Relaxed crystal structures

LiZn4Ga (P21/m), relaxed in r2SCAN+rVV10:
{"group": "P2_1/m", "cell": {"a": 5.501, "b": 4.297, "c": 7.297, "beta": 100.63}, "sites": [["Li", "2e", 0.2205, 0.25, 0.3924], ["Zn", "2e", 0.0557, 0.25, 0.7237], ["Zn", "2e", 0.3883, 0.25, 0.0595], ["Zn", "2e", 0.5582, 0.25, 0.7222], ["Zn", "2e", 0.887, 0.25, 0.0449], ["Ga", "2e", 0.7202, 0.25, 0.3837]]}

NaZn4Ga (P-6m2), relaxed in r2SCAN+rVV10:
{"group": "P-6m2", "cell": {"a": 5.314, "c": 4.162}, "sites": [["Na", "1a", 0, 0, 0], ["Ga", "1c", "1/3", "2/3", 0], ["Zn", "1e", "2/3", "1/3", 0], ["Zn", "3k", 0.5018, 0.4982, 0.5]]}

KZn4Ga (P-6m2), relaxed in r2SCAN+rVV10:
{"group": "P-6m2", "cell": {"a": 5.592, "c": 4.158}, "sites": [["K", "1a", 0, 0, 0], ["Ga", "1c", "1/3", "2/3", 0], ["Zn", "1e", "2/3", "1/3", 0], ["Zn", "3k", 0.502, 0.498, 0.5]]}

CsLiZn10Al2 (I4/m), relaxed in r2SCAN+rVV10:
{"group": "I4/m", "cell": {"a": 8.699, "c": 12.25}, "sites": [["Cs", "4e", 0, 0, 0.2514], ["Li", "4c", 0, 0.5, 0], ["Al", "8h", 0.0634, 0.2108, 0], ["Zn", "8h", 0.2968, 0.4437, 0], ["Zn", "16i", 0.1785, 0.6736, 0.1211], ["Zn", "16i", 0.1191, 0.3825, 0.1773]]}

CsLiZn12Al2 (P-62m), relaxed in r2SCAN+rVV10:
{"group": "P-62m", "cell": {"a": 4.525, "c": 16.201}, "sites": [["Cs", "1a", 0, 0, 0], ["Li", "1b", 0, 0, 0.5], ["Al", "2d", "1/3", "2/3", 0.5], ["Zn", "2e", 0, 0, 0.2119], ["Zn", "4h", "1/3", "2/3", 0.1992], ["Zn", "6i", 0.3374, 0, 0.3511]]}

CsLi2Zn10Al3 (P-62m), relaxed in r2SCAN+rVV10:
{"group": "P-62m", "cell": {"a": 4.626, "c": 15.664}, "sites": [["Cs", "1a", 0, 0, 0], ["Zn", "6i", 0.3431, 0, 0.2092], ["Li", "2e", 0, 0, 0.3506], ["Zn", "4h", "1/3", "2/3", 0.3567], ["Al", "3g", 0.3355, 0, 0.5]]}

CsAgZn12Al2 (P-62m), relaxed in r2SCAN+rVV10:
{"group": "P-62m", "cell": {"a": 4.541, "c": 16.318}, "sites": [["Cs", "1a", 0, 0, 0], ["Ag", "1b", 0, 0, 0.5], ["Al", "2d", "1/3", "2/3", 0.5], ["Zn", "2e", 0, 0, 0.213], ["Zn", "4h", "1/3", "2/3", 0.1962], ["Zn", "6i", 0.3397, 0, 0.3484]]}

Cs2Zn13Al2 (P321), relaxed in r2SCAN+rVV10:
{"group": "P321", "cell": {"a": 4.44, "c": 22.017}, "sites": [["Cs", "2d", "1/3", "2/3", 0.1124], ["Zn", "2d", "1/3", "2/3", 0.2673], ["Zn", "2d", "1/3", "2/3", 0.7448], ["Zn", "2c", 0, 0, 0.255], ["Zn", "6g", 0.3306, 0.0004, 0.3703], ["Zn", "1b", 0, 0, 0.5], ["Al", "2d", "1/3", "2/3", 0.5247]]}

CsAgZn12Al2 (P321), relaxed in r2SCAN+rVV10:
{"group": "P321", "cell": {"a": 4.455, "c": 17.134}, "sites": [["Cs", "1a", 0, 0, 0], ["Ag", "1b", 0, 0, 0.5], ["Al", "2d", "1/3", "2/3", 0.5296], ["Zn", "2c", 0, 0, 0.2027], ["Zn", "2d", "1/3", "2/3", 0.187], ["Zn", "2d", "1/3", "2/3", 0.8125], ["Zn", "6g", 0.3324, -0.003, 0.3354]]}

CsCuZn12Al2 (P-62m), relaxed in r2SCAN+rVV10:
{"group": "P-62m", "cell": {"a": 4.487, "c": 16.193}, "sites": [["Cs", "1a", 0, 0, 0], ["Cu", "1b", 0, 0, 0.5], ["Zn", "2e", 0, 0, 0.2144], ["Zn", "4h", "1/3", "2/3", 0.1976], ["Zn", "6i", 0.3343, 0, 0.3536], ["Al", "2d", "1/3", "2/3", 0.5]]}

CsAgZn12Al2 (Amm2), relaxed in r2SCAN+rVV10:
{"group": "Amm2", "cell": {"a": 16.106, "b": 7.932, "c": 4.554}, "sites": [["Cs", "2a", 0, 0, 0], ["Ag", "2b", 0.5, 0, -0.016], ["Zn", "4e", 0.5, 0.3331, -0.0172], ["Zn", "4c", 0.2145, 0, -0.0263], ["Zn", "8f", 0.1997, 0.3332, -0.0238], ["Al", "4c", 0.353, 0, 0.3125], ["Zn", "8f", 0.3524, 0.1689, 0.8067]]}

CsLiZn12Al2 (Amm2), relaxed in r2SCAN+rVV10:
{"group": "Amm2", "cell": {"a": 15.864, "b": 7.885, "c": 4.561}, "sites": [["Cs", "2a", 0, 0, 0], ["Li", "2b", 0.5, 0, -0.0523], ["Zn", "4e", 0.5, 0.3336, -0.0507], ["Zn", "4c", 0.2146, 0, -0.0522], ["Zn", "8f", 0.2048, 0.3324, -0.0478], ["Al", "4c", 0.356, 0, 0.2968], ["Zn", "8f", 0.3576, 0.1681, 0.791]]}

CsLiZn12Al2 (P-3m1), relaxed in r2SCAN+rVV10:
{"group": "P-3m1", "cell": {"a": 7.155, "c": 6.291}, "sites": [["Cs", "1a", 0, 0, 0], ["Li", "1b", 0, 0, 0.5], ["Zn", "6i", 0.206, 0.794, 0.4647], ["Zn", "6i", 0.4624, 0.5376, 0.7967], ["Al", "2d", "1/3", "2/3", 0.1232]]}

CsLiZn12Al2 (Cm), relaxed in r2SCAN+rVV10:
{"group": "Cm", "cell": {"a": 12.284, "b": 7.144, "c": 6.376, "beta": 91.31}, "sites": [["Cs", "2a", 0, 0, 0], ["Zn", "2a", 0, 0, 0.5076], ["Li", "2a", 0.2078, 0, 0.4432], ["Zn", "4b", 0.8955, 0.3081, 0.4529], ["Zn", "2a", 0.7917, 0, 0.5304], ["Zn", "4b", 0.1022, 0.3054, 0.5301], ["Zn", "2a", 0.4579, 0, 0.7842], ["Zn", "4b", 0.7666, 0.3084, 0.7855], ["Zn", "2a", 0.5423, 0, 0.1958], ["Zn", "4b", 0.2325, 0.3083, 0.1937], ["Al", "2a", 0.3355, 0, 0.1093], ["Al", "2a", 0.6665, 0, 0.8689]]}
